Relaxed point defects in MgCdGe2As4 (I-4)

Each is one defect in a periodic cell, named by the atoms that it adds and removes. Nearby atoms may have rearranged, and its site needn't be the most stable one. Unless it was free, the lattice is the bulk crystal's, which may come from another functional.

One Cd vacancy (As24Cd5Ge12Mg6, charge +2), loosely relaxed in r2SCAN+rVV10:
47
Lattice="2.9747 -8.9241 -5.571 2.9747 8.9241 -5.571 8.9241 -2.9747 5.571" pbc="T T T"
As 5.868 2.905 -8.475
Cd 5.855 -2.983 -8.398
Ge 9.246 -0.392 -8.081
As 4.482 -4.7 -6.987
As 7.389 -1.328 -6.962
As 4.435 1.488 -6.926
Mg 8.89 2.891 -5.632
Ge 5.868 5.886 -5.567
Ge 5.625 -6.345 -5.543
Mg 8.818 -3.087 -5.51
Ge 11.947 -0.085 -5.514
Ge 5.995 0.103 -5.542
Mg 3.392 -8.441 -5.343
As 7.068 -4.67 -4.328
As 13.409 -4.247 -4.273
As 4.583 -1.49 -4.323
As 10.519 -1.532 -4.184
As 7.307 1.537 -4.114
As 4.606 4.438 -4.121
Ge 5.889 -3.065 -2.97
Cd 8.933 -5.88 -2.908
Ge 11.952 -2.951 -2.835
Cd 2.996 -0.017 -2.833
Cd 8.891 -0.045 -2.722
Ge 5.932 2.975 -2.71
Ge 11.892 3.039 -2.66
As 4.333 -4.429 -1.505
As 7.537 -7.608 -1.376
As 10.482 -4.302 -1.411
As 7.314 -1.79 -1.414
As 4.444 1.61 -1.368
As 7.427 4.371 -1.369
As 10.533 -10.27 -1.334
As 1.478 -1.526 -1.251
As 10.398 1.679 -1.342
Mg 11.948 -6.02 -0.118
Ge 8.934 -3.002 -0.057
Mg 6.034 0.056 -0.097
Ge 8.992 3.109 0.004
Mg 11.818 0.088 0.099
As 7.637 -4.574 1.288
As 4.395 -1.515 1.28
As 7.634 1.547 1.303
As 10.212 -1.497 1.361
As 10.306 -7.417 1.485
Ge 8.908 0.048 2.737
Cd 6.089 -3.027 2.803

One Cd vacancy (As24Cd5Ge12Mg6, charge +1, atomic moments summing to 0.6 μB), loosely relaxed in r2SCAN+rVV10:
47
Lattice="2.9747 -8.9241 -5.571 2.9747 8.9241 -5.571 8.9241 -2.9747 5.571" pbc="T T T"
Cd 5.944 -2.888 -8.362
As 4.462 -4.629 -7.055
As 7.484 -1.343 -6.896
As 4.448 1.468 -6.941
Ge 5.686 -6.221 -5.625
Ge 11.899 -0.1 -5.587
Ge 5.993 0.028 -5.582
Mg 8.862 -3.105 -5.516
Mg 2.924 3.046 -5.471
Ge 5.931 5.911 -5.547
Mg 3.649 -8.322 -5.103
As 7.092 -4.64 -4.309
As 13.415 -4.236 -4.291
As 4.548 -1.484 -4.282
As 10.504 -1.522 -4.192
As 7.298 1.52 -4.175
As 4.615 4.449 -4.132
Ge 5.875 -3.057 -2.958
Ge 5.841 -8.936 -2.919
As 2.882 -6.015 -2.934
Cd 8.931 -5.909 -2.856
Ge 11.948 -2.947 -2.855
Cd 2.948 -0.025 -2.782
Ge 5.956 2.971 -2.752
Cd 8.86 -0.035 -2.739
Ge 11.901 3.051 -2.649
As 7.469 -7.668 -1.496
As 4.337 -4.452 -1.511
As 10.478 -4.288 -1.407
As 7.305 -1.776 -1.401
As 4.461 1.619 -1.385
As 10.415 1.649 -1.352
As 7.453 4.328 -1.362
As 10.626 -10.319 -1.219
As 1.462 -1.526 -1.18
Mg 5.983 -6.07 -0.093
Mg 11.927 -6.015 -0.091
Ge 8.92 -3.003 -0.043
Mg 5.93 -0.018 -0.034
Ge 9.01 3.058 0.02
As 7.615 -4.556 1.322
As 7.603 1.512 1.304
As 4.357 -1.533 1.399
As 10.218 -1.495 1.362
As 10.266 -7.429 1.466
Ge 8.888 0.018 2.751
Cd 6.09 -2.981 2.859

Mg in place of one Cd atom (As24Cd5Ge12Mg7, charge +2), relaxed in r2SCAN+rVV10:
48
Lattice="2.9747 -8.9241 -5.571 2.9747 8.9241 -5.571 8.9241 -2.9747 5.571" pbc="T T T"
Cd 5.931 -2.898 -8.38
Mg 5.414 3.059 -8.265
As 4.507 -4.64 -7.009
As 7.445 -1.262 -6.966
As 4.354 1.233 -6.891
Mg 9.139 -2.803 -5.777
Ge 6.118 -5.844 -5.657
Mg 3.024 -2.99 -5.656
Mg 8.909 2.933 -5.575
Ge 5.923 -0.027 -5.537
Mg 3.034 -8.694 -5.309
Ge 5.566 6.145 -5.245
As 7.606 -4.384 -4.467
As 13.218 -4.401 -4.226
As 4.653 -1.619 -4.217
As 7.254 1.497 -4.197
As 4.56 4.314 -4.162
As 10.571 -1.439 -4.143
As 4.807 -6.939 -3.839
Ge 6.11 -3.183 -3.043
Cd 8.945 -5.99 -2.872
Ge 11.826 -3.019 -2.786
Cd 3.019 -0.084 -2.834
Ge 11.747 3.051 -2.75
Cd 8.8 -0.058 -2.729
Ge 5.984 2.929 -2.726
Ge 5.969 -8.767 -2.638
As 4.755 -5.023 -2.124
As 10.397 -4.375 -1.394
As 7.305 -1.821 -1.389
As 4.49 1.556 -1.381
As 10.399 1.595 -1.366
As 7.495 4.268 -1.397
As 10.485 -10.205 -1.268
As 7.526 -7.548 -1.286
As 1.379 -1.548 -1.308
Ge 8.893 -3.05 -0.027
Mg 5.943 -0.096 -0.01
Mg 11.79 -0.089 0.004
Ge 8.941 2.936 0.007
Ge 8.97 -8.871 0.092
As 7.609 1.392 1.344
As 10.202 -7.217 1.374
As 7.46 -4.411 1.378
As 10.227 -1.58 1.389
As 4.207 -1.391 1.469
Ge 8.951 -0.047 2.767
Cd 5.962 -2.861 2.859

Mg in place of one Cd atom (As24Cd5Ge12Mg7, charge -2), relaxed in r2SCAN+rVV10:
48
Lattice="2.9747 -8.9241 -5.571 2.9747 8.9241 -5.571 8.9241 -2.9747 5.571" pbc="T T T"
Mg 6.04 2.697 -8.325
Cd 6.068 -2.806 -8.208
As 4.467 -4.547 -6.958
As 7.423 -0.972 -6.934
As 4.361 1.355 -6.863
Mg 8.768 -2.814 -5.769
Ge 5.952 -5.9 -5.557
Mg 8.901 2.725 -5.627
Mg 3.02 -8.865 -5.492
Mg 2.977 -3.026 -5.445
Ge 5.631 -0.233 -5.422
As 7.297 -4.345 -4.252
As 10.535 -1.528 -4.31
As 4.819 -7.531 -4.189
As 7.088 1.438 -4.245
As 4.616 4.536 -4.163
As 13.241 -4.383 -4.143
As 4.32 -1.542 -3.799
Ge 6.223 -9.217 -2.987
Cd 8.919 0.043 -2.949
Cd 8.926 -5.871 -2.812
Ge 11.855 -2.915 -2.769
Ge 11.941 2.871 -2.796
Ge 5.954 3.021 -2.826
Ge 5.905 -3.03 -2.745
Cd 2.749 0.084 -2.448
As 7.51 -7.659 -1.514
As 7.559 -1.729 -1.488
As 10.491 -10.272 -1.413
As 4.496 -4.497 -1.419
As 10.357 1.646 -1.395
As 4.491 1.738 -1.362
As 7.394 4.412 -1.404
As 10.492 -4.345 -1.335
As 1.365 -1.77 -1.211
Mg 6.154 0.071 -0.293
Ge 8.963 -8.94 -0.051
Ge 3.087 -3.07 -0.057
Ge 8.95 -3.036 0.003
Mg 11.87 0.074 0.028
Ge 8.927 3.088 -0.024
As 4.649 -1.54 0.979
As 7.618 -4.639 1.308
As 7.589 1.535 1.312
As 10.256 -1.469 1.398
As 10.337 -7.597 1.461
Cd 6.034 -3.016 2.672
Ge 8.929 0.063 2.751

Mg in place of one Cd atom (As48Cd11Ge24Mg13), relaxed in r2SCAN+rVV10:
96
Lattice="-8.9241 -8.9241 -5.571 -8.9241 8.9241 5.571 -5.9494 5.9494 -11.1421" pbc="T T T"
Mg -14.856 -2.968 -16.693
As -13.234 -1.48 -15.306
Mg -14.872 0.001 -13.928
As -13.36 -4.313 -12.506
As -19.307 1.644 -12.507
As -13.391 1.637 -12.546
Mg -11.908 0.013 -11.156
Ge -14.871 2.97 -11.146
Ge -8.924 2.972 -11.139
Mg -17.848 5.947 -11.136
As -10.252 -4.485 -9.77
As -13.543 -1.465 -9.776
As -16.207 1.463 -9.778
As -10.258 1.463 -9.773
As -19.5 4.484 -9.77
As -13.545 4.478 -9.772
As -7.598 4.486 -9.772
As -16.204 7.417 -9.771
As -10.261 7.415 -9.776
Cd -11.897 -2.971 -8.361
Ge -14.873 0.001 -8.359
Ge -8.928 -0.003 -8.353
Cd -17.847 2.975 -8.36
Cd -11.896 2.976 -8.354
Cd -5.95 2.975 -8.359
Ge -20.827 5.948 -8.351
Ge -14.875 5.948 -8.357
Ge -8.926 5.956 -8.357
Cd -17.85 8.924 -8.352
Cd -11.897 8.927 -8.352
As -7.426 7.284 -6.98
As -10.386 -7.285 -6.934
As -16.335 -1.33 -6.94
As -10.389 -1.335 -6.935
As -13.407 1.329 -6.946
As -7.459 1.329 -6.947
As -16.337 4.616 -6.941
As -10.384 4.62 -6.938
As -19.359 7.278 -6.941
As -13.407 7.276 -6.946
As -16.337 10.568 -6.937
Mg -8.94 -2.99 -5.551
Ge -17.846 0 -5.569
Ge -11.9 -0.001 -5.571
Ge -5.951 -0.003 -5.574
Mg -14.872 2.97 -5.569
Mg -8.923 2.97 -5.566
Ge -17.848 5.947 -5.572
Ge -11.901 5.946 -5.572
Ge -5.949 5.95 -5.576
Mg -14.873 8.918 -5.568
Mg -8.912 8.902 -5.585
Ge -11.898 11.897 -5.571
As -10.567 -4.472 -4.162
As -13.228 -1.51 -4.2
As -7.279 -1.512 -4.203
As -16.521 1.509 -4.196
As -10.576 1.508 -4.196
As -4.622 1.505 -4.199
As -13.231 4.441 -4.198
As -7.277 4.443 -4.201
As -16.523 7.455 -4.198
As -10.569 7.454 -4.205
As -13.227 10.388 -4.201
Ge -11.895 -2.971 -2.781
Ge -5.948 -2.977 -2.784
Cd -14.873 -0.001 -2.784
Cd -8.922 0.001 -2.786
Cd -2.974 0 -2.781
Ge -17.848 2.976 -2.777
Ge -11.903 2.976 -2.778
Ge -5.944 2.978 -2.784
Cd -14.875 5.95 -2.781
Cd -8.922 5.951 -2.785
Ge -11.893 8.925 -2.786
As -10.431 -1.641 -1.369
As -4.483 -1.65 -1.372
As -13.366 1.641 -1.364
As -7.413 1.648 -1.371
As -16.383 4.307 -1.365
As -10.431 4.305 -1.373
As -4.477 4.308 -1.373
As -13.359 7.594 -1.371
As -10.427 10.252 -1.374
Mg -5.951 -0.005 -0.002
Ge -14.875 2.972 0.007
Ge -8.924 2.976 0.002
Ge -2.974 2.975 0.004
Mg -11.894 5.949 0.002
Mg -5.948 5.945 0.004
Mg -11.893 11.89 0.005
As -13.541 4.484 1.369
As -7.597 4.484 1.376
As -10.252 7.418 1.372
Ge -8.924 5.954 2.792
As -7.457 7.282 4.203

One interstitial Mg atom (As24Cd6Ge12Mg7), relaxed in r2SCAN+rVV10:
49
Lattice="2.9747 -8.9241 -5.571 2.9747 8.9241 -5.571 8.9241 -2.9747 5.571" pbc="T T T"
Mg 6.038 -0.189 -10.937
Cd 6.116 -2.872 -8.136
As 4.4 -4.748 -6.951
As 4.573 1.238 -7.038
As 7.604 -1.262 -6.814
Ge 5.989 -5.972 -5.577
Mg 3.015 -3.026 -5.58
Mg 8.961 -2.989 -5.463
Ge 11.865 -0.088 -5.464
Ge 5.999 0.014 -5.531
As 4.415 4.439 -4.362
As 4.643 -7.445 -4.174
As 13.166 -4.616 -4.228
As 7.314 -4.496 -4.15
As 4.667 -1.542 -4.215
As 7.271 1.588 -4.184
As 10.55 -1.53 -4.026
Ge 5.833 3.087 -2.896
Ge 6.012 -8.878 -2.775
Cd 9.043 -6.031 -2.834
Cd 3.013 -5.891 -2.82
Ge 11.967 -3.079 -2.785
Ge 5.984 -2.998 -2.767
Cd 3.072 0.053 -2.849
Cd 8.864 0.047 -2.706
As 7.229 4.676 -1.747
As 10.478 -4.348 -1.362
As 1.511 -1.584 -1.449
As 4.547 1.68 -1.386
As 10.322 1.792 -1.354
As 7.518 -7.613 -1.341
As 4.49 -4.304 -1.335
As 7.429 -1.669 -1.321
As 10.315 -10.594 -1.015
Mg 11.88 -0.145 -0.372
Ge 8.497 3.203 -0.235
Mg 6.006 -5.953 -0.011
Ge 9.017 -2.962 -0.013
Ge 2.926 -2.947 -0.05
Mg 6.032 0.076 -0.007
As 4.265 -1.348 1.234
As 7.641 -4.446 1.341
As 10.243 -7.417 1.377
As 10.292 -1.409 1.399
As 7.737 1.384 1.384
Mg 10.336 1.517 1.422
Cd 6.016 -2.778 2.56
Ge 8.93 -5.928 2.786
Ge 8.639 -0.307 2.999

One interstitial Ge atom (As24Cd6Ge13Mg6), loosely relaxed in r2SCAN+rVV10:
49
Lattice="2.9747 -8.9241 -5.571 2.9747 8.9241 -5.571 8.9241 -2.9747 5.571" pbc="T T T"
Cd 6.285 -2.975 -8.159
As 4.293 -4.767 -6.916
As 7.568 -1.204 -6.853
As 4.416 1.347 -6.933
Ge 5.975 -5.98 -5.611
Mg 2.987 -2.971 -5.577
Ge 5.94 0.057 -5.564
Mg 8.948 -2.953 -5.532
Ge 11.885 -0.147 -5.501
Mg 3.104 8.632 -5.384
As 4.568 4.449 -4.394
As 4.635 -7.472 -4.202
As 13.12 -4.624 -4.187
As 7.313 -4.469 -4.228
As 4.647 -1.509 -4.231
As 7.298 1.544 -4.215
As 10.529 -1.54 -4.057
Cd 3.004 0.043 -2.851
Ge 5.886 3.039 -2.933
Ge 6.032 -8.904 -2.835
Cd 2.976 -5.961 -2.798
Cd 8.985 -5.945 -2.816
Ge 5.988 -2.984 -2.823
Ge 11.918 -3.04 -2.745
Cd 8.886 0.036 -2.722
As 7.245 4.616 -1.734
As 1.528 -1.677 -1.487
As 7.552 -7.67 -1.402
As 4.549 -4.346 -1.426
As 7.41 -1.657 -1.352
As 4.535 1.671 -1.428
As 10.319 1.815 -1.416
As 10.433 -4.318 -1.341
As 10.297 -10.719 -1.024
Ge 8.54 3.193 -0.28
Mg 6.016 -6.023 -0.081
Ge 3.044 -2.981 -0.11
Mg 11.73 -0.013 -0.109
Ge 8.935 -2.977 -0.003
Mg 6.069 0.117 -0.03
As 4.325 -1.355 1.198
As 10.286 -7.475 1.312
As 7.609 -4.521 1.295
As 7.722 1.461 1.447
As 10.147 -1.456 1.456
Ge 10.254 1.647 1.579
Cd 6.003 -2.863 2.527
Ge 8.938 -5.993 2.695
Ge 8.542 -0.345 3.057

One interstitial As atom (As25Cd6Ge12Mg6, atomic moments summing to 0.5 μB), loosely relaxed in r2SCAN+rVV10:
49
Lattice="2.9747 -8.9241 -5.571 2.9747 8.9241 -5.571 8.9241 -2.9747 5.571" pbc="T T T"
Cd 5.839 -3.263 -8.647
Ge 8.895 -0.059 -8.424
Cd 5.896 2.934 -8.333
As 7.339 -1.572 -7.297
As 4.376 -4.612 -6.953
As 4.423 1.262 -6.922
Ge 5.861 -0.313 -5.802
Ge 5.89 -5.922 -5.57
Ge 11.884 0.01 -5.566
Mg 8.725 -2.609 -5.388
As 7.908 0.503 -4.929
As 4.674 4.347 -4.371
As 4.592 -7.448 -4.197
As 13.237 -4.45 -4.202
As 7.244 -4.401 -4.219
As 4.541 -1.561 -4.192
As 10.621 -1.47 -4.083
As 7.924 2.253 -3.299
Cd 8.913 -5.92 -2.858
Ge 5.893 -3.012 -2.789
Ge 11.921 -3.027 -2.783
Cd 2.992 0.071 -2.825
Cd 8.836 5.925 -2.751
Ge 5.887 3.262 -2.594
Cd 9.148 -0.108 -2.394
As 7.441 -7.622 -1.462
As 10.385 -10.267 -1.372
As 4.436 -4.331 -1.367
As 10.385 -4.303 -1.38
As 1.479 -1.586 -1.426
As 4.445 1.732 -1.384
As 7.345 -1.667 -1.335
As 10.545 1.778 -1.171
As 7.261 4.601 -1.089
Mg 5.986 -5.951 -0.084
Ge 2.959 -2.934 -0.059
Mg 5.907 0.065 -0.052
Mg 11.823 -5.955 -0.008
Ge 8.887 -2.983 0.018
Mg 11.882 -0.101 0.006
Ge 8.838 3.084 0.013
As 4.322 -1.466 1.309
As 7.565 1.481 1.336
As 10.235 -7.419 1.394
As 7.543 -4.475 1.37
As 10.2 -1.453 1.373
Ge 8.912 -5.923 2.771
Ge 8.858 0 2.781
Mg 8.917 -2.964 5.558

Mg in place of one As atom (As23Cd6Ge12Mg7, charge -3), loosely relaxed in r2SCAN+rVV10:
48
Lattice="2.9747 -8.9241 -5.571 2.9747 8.9241 -5.571 8.9241 -2.9747 5.571" pbc="T T T"
Ge 8.988 -0.081 -8.353
Cd 5.86 -3.022 -8.32
Cd 5.89 2.951 -8.271
As 7.529 -1.486 -6.993
As 4.385 -4.671 -6.884
As 4.536 1.114 -6.868
Mg 3.06 8.805 -5.555
Ge 5.897 -5.99 -5.477
Ge 11.887 -0.093 -5.504
Ge 6.034 5.842 -5.475
Mg 8.965 -2.877 -5.352
Ge 6.268 -0.107 -5.39
Mg 9.197 2.844 -5.369
Mg 6.208 2.553 -5.232
As 4.615 -1.547 -4.263
As 13.227 -4.46 -4.202
As 7.225 -4.418 -4.162
As 4.584 -7.519 -4.101
As 4.64 4.364 -4.106
As 10.355 -1.205 -3.931
Cd 8.16 0.884 -3.543
Ge 11.812 -2.878 -2.881
Cd 8.932 -5.924 -2.835
Cd 3.041 -0.016 -2.802
Ge 5.927 -2.909 -2.732
Ge 11.897 2.924 -2.744
Cd 8.917 5.842 -2.688
Ge 6.145 2.833 -2.564
As 7.628 -1.405 -1.745
As 10.22 1.52 -1.593
As 7.517 -7.65 -1.411
As 10.416 -4.265 -1.425
As 10.478 -10.345 -1.309
As 1.586 -1.764 -1.342
As 4.441 1.654 -1.257
As 4.619 -4.495 -1.193
As 7.413 4.343 -1.118
Mg 11.886 -0.005 -0.176
Ge 8.902 -2.853 -0.111
Mg 6.057 -0.058 -0.127
Mg 11.843 -5.915 -0.036
Ge 9.024 2.903 0.017
As 10.329 -1.457 1.349
As 10.281 -7.433 1.378
As 7.724 -4.398 1.412
As 4.439 -1.506 1.367
As 7.606 1.431 1.383
Ge 8.923 -0.068 2.785

Mg in place of one As atom (As23Cd6Ge12Mg7, charge -2, atomic moments summing to 0.5 μB), relaxed in r2SCAN+rVV10:
48
Lattice="2.9747 -8.9241 -5.571 2.9747 8.9241 -5.571 8.9241 -2.9747 5.571" pbc="T T T"
Cd 5.878 -3.043 -8.425
Cd 5.963 3.039 -8.267
As 7.476 -1.419 -7.122
As 4.435 1.28 -6.965
As 4.42 -4.591 -6.882
Ge 6.273 0.199 -5.803
Ge 5.956 -5.998 -5.57
Mg 8.873 -2.911 -5.552
Mg 3.048 2.963 -5.557
Mg 2.979 -2.879 -5.53
Mg 8.385 2.345 -4.992
As 4.809 -1.433 -4.302
As 7.298 -4.454 -4.186
As 13.255 -4.426 -4.244
As 10.578 -1.499 -4.207
As 4.655 4.523 -4.249
As 4.591 -7.458 -4.145
Mg 6.358 0.498 -3.192
Ge 6.337 3.157 -3.119
Cd 9.073 0.27 -3.003
Cd 3.115 0.115 -2.853
Ge 6.012 -8.954 -2.838
Ge 5.962 -3.018 -2.756
Ge 11.909 -2.975 -2.841
Cd 8.847 -5.968 -2.678
As 1.555 -1.556 -1.493
As 7.508 -1.548 -1.497
As 4.671 1.878 -1.544
As 10.441 -10.227 -1.416
As 10.424 -4.28 -1.378
As 10.491 1.691 -1.268
As 7.43 4.447 -1.346
As 7.27 -7.559 -1.236
As 4.586 -4.405 -1.172
Ge 2.983 -2.934 -0.072
Mg 5.981 0.099 -0.076
Ge 8.924 -8.911 -0.01
Ge 8.842 -3.001 -0.003
Mg 0.046 0.021 -0.045
Ge 8.9 3.043 -0.022
As 7.454 -4.678 1.251
As 10.239 -1.456 1.34
As 4.389 -1.423 1.269
As 10.279 -7.39 1.39
As 7.575 1.531 1.396
Cd 6.015 -2.992 2.703
Ge 8.905 -5.91 2.771
Ge 8.946 0.043 2.769

Mg in place of one As atom (As23Cd6Ge12Mg7, atomic moments summing to 0.5 μB), loosely relaxed in r2SCAN+rVV10:
48
Lattice="2.9747 -8.9241 -5.571 2.9747 8.9241 -5.571 8.9241 -2.9747 5.571" pbc="T T T"
Cd 5.92 -3.084 -8.481
Cd 5.942 2.995 -8.31
As 7.467 -1.436 -7.151
As 4.441 -4.575 -6.905
As 4.43 1.274 -6.948
Ge 6.27 0.155 -5.811
Mg 2.995 2.965 -5.611
Ge 5.928 -5.955 -5.55
Mg 2.973 -2.874 -5.543
Mg 8.831 -2.899 -5.543
Mg 8.473 2.446 -5.099
As 4.808 -1.452 -4.267
As 10.611 -1.53 -4.256
As 4.677 4.421 -4.276
As 4.624 -7.469 -4.174
As 7.309 -4.482 -4.181
As 13.262 -4.434 -4.226
Mg 6.352 0.51 -3.2
Cd 9.171 0.158 -2.923
Ge 6.193 3.117 -2.859
Ge 6.014 -8.968 -2.833
Ge 5.957 -3.061 -2.754
Ge 11.917 -2.99 -2.821
Cd 3.081 0.064 -2.846
Cd 8.858 -5.994 -2.68
As 1.541 -1.573 -1.454
As 7.439 -1.541 -1.505
As 10.447 -10.217 -1.405
As 10.397 -4.269 -1.386
As 4.579 1.798 -1.431
As 10.481 1.759 -1.326
As 7.436 4.489 -1.3
As 7.284 -7.578 -1.247
As 4.536 -4.413 -1.211
Ge 2.98 -2.955 -0.052
Ge 8.94 -8.899 -0.02
Ge 8.882 -2.935 -0.021
Mg 0.03 0.023 -0.037
Mg 5.954 0.064 0.009
Ge 8.89 3.058 0
As 7.486 -4.59 1.236
As 4.371 -1.47 1.307
As 10.286 -7.39 1.378
As 10.249 -1.442 1.362
As 7.587 1.52 1.398
Ge 8.94 -5.873 2.728
Cd 6.03 -2.98 2.727
Ge 8.946 0.047 2.785

One Ge vacancy (As24Cd6Ge11Mg6, charge -2), loosely relaxed in r2SCAN+rVV10:
47
Lattice="2.9747 -8.9241 -5.571 2.9747 8.9241 -5.571 8.9241 -2.9747 5.571" pbc="T T T"
Ge 8.876 -0.091 -8.351
Cd 6.095 -3.244 -8.329
Cd 5.848 2.962 -8.212
As 7.414 -1.408 -6.95
As 4.377 -4.643 -6.898
As 4.412 1.223 -6.856
Mg 8.844 -3.197 -5.769
Ge 5.818 -6.157 -5.573
Ge 11.864 -0.011 -5.601
Mg 3.059 2.964 -5.519
Ge 6.181 0.176 -5.431
Mg 8.696 2.949 -5.333
As 10.621 -1.736 -4.367
As 7.207 -4.552 -4.285
As 4.678 -1.471 -4.26
As 13.325 -4.616 -4.183
As 4.965 4.234 -4.211
As 4.463 -7.521 -4.065
As 6.79 2.726 -3.428
Ge 5.97 -3.007 -2.905
Cd 8.817 -6.013 -2.793
Ge 11.979 -3.087 -2.803
Cd 9.231 -0.279 -2.704
Cd 3.177 0.066 -2.688
As 7.506 4.257 -1.564
As 4.509 2.012 -1.547
As 10.447 -10.229 -1.378
As 4.544 -4.308 -1.4
As 10.377 -4.334 -1.428
As 1.517 -1.625 -1.405
As 7.354 -1.594 -1.432
As 10.478 1.632 -1.409
As 7.268 -7.595 -1.275
Mg 5.77 0.187 -0.243
Ge 8.934 -2.914 -0.056
Ge 8.9 2.968 -0.059
Mg 11.885 -5.899 0.01
Ge 3.03 -2.989 -0.042
Mg 11.874 5.899 0.001
As 7.605 -4.457 1.297
As 4.359 -1.401 1.296
As 7.52 1.439 1.29
As 10.252 -7.445 1.368
As 10.285 -1.484 1.407
Ge 8.955 -5.911 2.733
Cd 6.002 -2.909 2.736
Ge 8.905 0.025 2.738

One Ge vacancy (As24Cd6Ge11Mg6), loosely relaxed in r2SCAN+rVV10:
47
Lattice="2.9747 -8.9241 -5.571 2.9747 8.9241 -5.571 8.9241 -2.9747 5.571" pbc="T T T"
Cd 5.94 -3.083 -8.461
Ge 8.918 0.008 -8.346
As 4.456 -4.634 -6.95
As 7.371 -1.367 -7.046
As 4.457 1.284 -6.911
Ge 6.064 -5.968 -5.686
Mg 8.852 -2.905 -5.585
As 6.099 0.068 -5.526
Mg 2.997 2.999 -5.545
Mg 8.554 2.844 -5.143
As 4.689 -7.431 -4.257
As 4.652 -1.526 -4.266
As 7.325 -4.47 -4.216
As 13.252 -4.442 -4.206
As 10.595 -1.54 -4.222
As 4.735 4.4 -4.207
Ge 6.371 2.924 -3.032
Cd 3.019 -5.969 -2.778
Ge 5.954 -3.04 -2.811
Ge 11.91 -3.025 -2.765
Cd 3.055 0.041 -2.84
Cd 8.815 -6.009 -2.685
Cd 8.928 5.972 -2.733
Cd 9.133 -0.117 -2.61
As 4.663 1.709 -1.581
As 10.403 -10.189 -1.354
As 10.385 -4.32 -1.362
As 1.494 -1.563 -1.403
As 7.362 -1.628 -1.398
As 4.488 -4.33 -1.286
As 10.418 1.736 -1.337
As 7.364 4.396 -1.335
As 7.222 -7.535 -1.173
Mg 11.896 -11.844 -0.002
Ge 8.897 -8.861 0.028
Mg 11.883 -5.969 -0.026
Ge 8.871 -2.974 -0.009
Ge 2.95 -2.93 -0.011
Mg 5.906 0.06 -0.034
Ge 8.845 3.06 0.019
As 10.261 -7.404 1.431
As 7.521 -4.503 1.364
As 10.224 -1.467 1.359
As 4.328 -1.44 1.383
As 7.546 1.494 1.398
Ge 8.931 -5.885 2.784
Ge 8.91 0.017 2.771

One Ge vacancy (As24Cd6Ge11Mg6, charge +2), relaxed in r2SCAN+rVV10:
47
Lattice="2.9747 -8.9241 -5.571 2.9747 8.9241 -5.571 8.9241 -2.9747 5.571" pbc="T T T"
Cd 5.9 -3.079 -8.395
Ge 8.874 -0.036 -8.339
Cd 5.914 2.946 -8.348
As 7.372 -1.388 -6.992
As 4.424 -4.634 -6.919
As 4.491 1.242 -6.912
Ge 5.898 -5.944 -5.518
Mg 8.847 -2.945 -5.544
Ge 11.921 -0.008 -5.546
As 6.143 0.104 -5.477
As 4.673 -1.482 -4.291
As 4.67 4.401 -4.298
As 4.591 -7.479 -4.174
As 7.283 -4.478 -4.171
As 13.268 -4.49 -4.234
As 10.642 -1.606 -4.239
Cd 3.025 0.023 -2.894
Ge 11.944 -3.075 -2.763
Ge 5.944 -2.969 -2.829
Cd 8.861 -5.996 -2.713
Cd 9.191 -0.205 -2.624
Ge 5.761 3.312 -2.509
As 4.442 -4.286 -1.397
As 10.387 -4.32 -1.365
As 1.511 -1.592 -1.424
As 7.37 -1.607 -1.397
As 4.453 1.678 -1.378
As 10.439 1.692 -1.393
As 10.445 -10.24 -1.346
As 7.355 -7.668 -1.3
As 7.497 4.384 -1.346
Mg 6.075 -5.812 -0.112
Mg 11.88 -5.937 -0.008
Ge 2.996 -2.903 -0.028
Ge 8.912 -2.935 -0.023
Mg 0.015 -0.009 -0.023
Mg 11.886 -0.047 -0.05
Mg 5.94 0.053 -0.01
Ge 8.897 2.931 0.054
As 10.257 -7.416 1.392
As 7.595 -4.427 1.398
As 4.301 -1.419 1.367
As 10.243 -1.443 1.357
As 7.553 1.461 1.423
Cd 5.974 -2.864 2.75
Ge 8.952 -5.912 2.764
Ge 8.92 -0.007 2.794

One Ge vacancy (As24Cd6Ge11Mg6, charge -1, atomic moments summing to 0.5 μB), loosely relaxed in r2SCAN+rVV10:
47
Lattice="2.9747 -8.9241 -5.571 2.9747 8.9241 -5.571 8.9241 -2.9747 5.571" pbc="T T T"
Cd 5.937 -3.062 -8.444
Ge 8.927 -0.004 -8.346
Cd 5.96 2.978 -8.3
As 7.416 -1.397 -7.012
As 4.447 -4.625 -6.93
As 4.488 1.245 -6.881
Ge 6.019 -5.961 -5.614
Ge 5.925 5.944 -5.564
Mg 8.92 -2.899 -5.519
Ge 11.874 0.023 -5.55
As 6.175 0.057 -5.47
Mg 8.582 2.616 -5.065
As 4.643 -7.433 -4.206
As 7.307 -4.448 -4.19
As 13.263 -4.427 -4.215
As 4.681 -1.516 -4.205
As 4.689 4.38 -4.201
As 10.556 -1.443 -4.126
Cd 8.769 0.283 -3.053
Ge 6.288 2.888 -2.953
Ge 11.914 -2.988 -2.781
Cd 3.06 0.058 -2.802
Cd 8.934 5.924 -2.778
Cd 8.859 -5.989 -2.72
Ge 5.963 -3.041 -2.732
As 7.442 -1.553 -1.486
As 4.61 1.716 -1.475
As 10.408 -10.223 -1.379
As 10.405 -4.302 -1.37
As 1.511 -1.61 -1.415
As 10.379 1.681 -1.404
As 7.38 4.385 -1.315
As 7.283 -7.54 -1.234
As 4.527 -4.393 -1.205
Mg 11.901 -5.929 -0.007
Ge 8.88 -2.932 -0.049
Mg 0.025 0.037 -0.028
Mg 5.937 0.022 -0.034
Mg 11.907 0.013 -0.032
Ge 8.903 3.046 0
As 7.521 -4.53 1.291
As 10.27 -7.401 1.405
As 4.321 -1.459 1.369
As 10.243 -1.464 1.364
As 7.576 1.497 1.378
Ge 8.911 -5.9 2.767
Ge 8.917 0.018 2.774
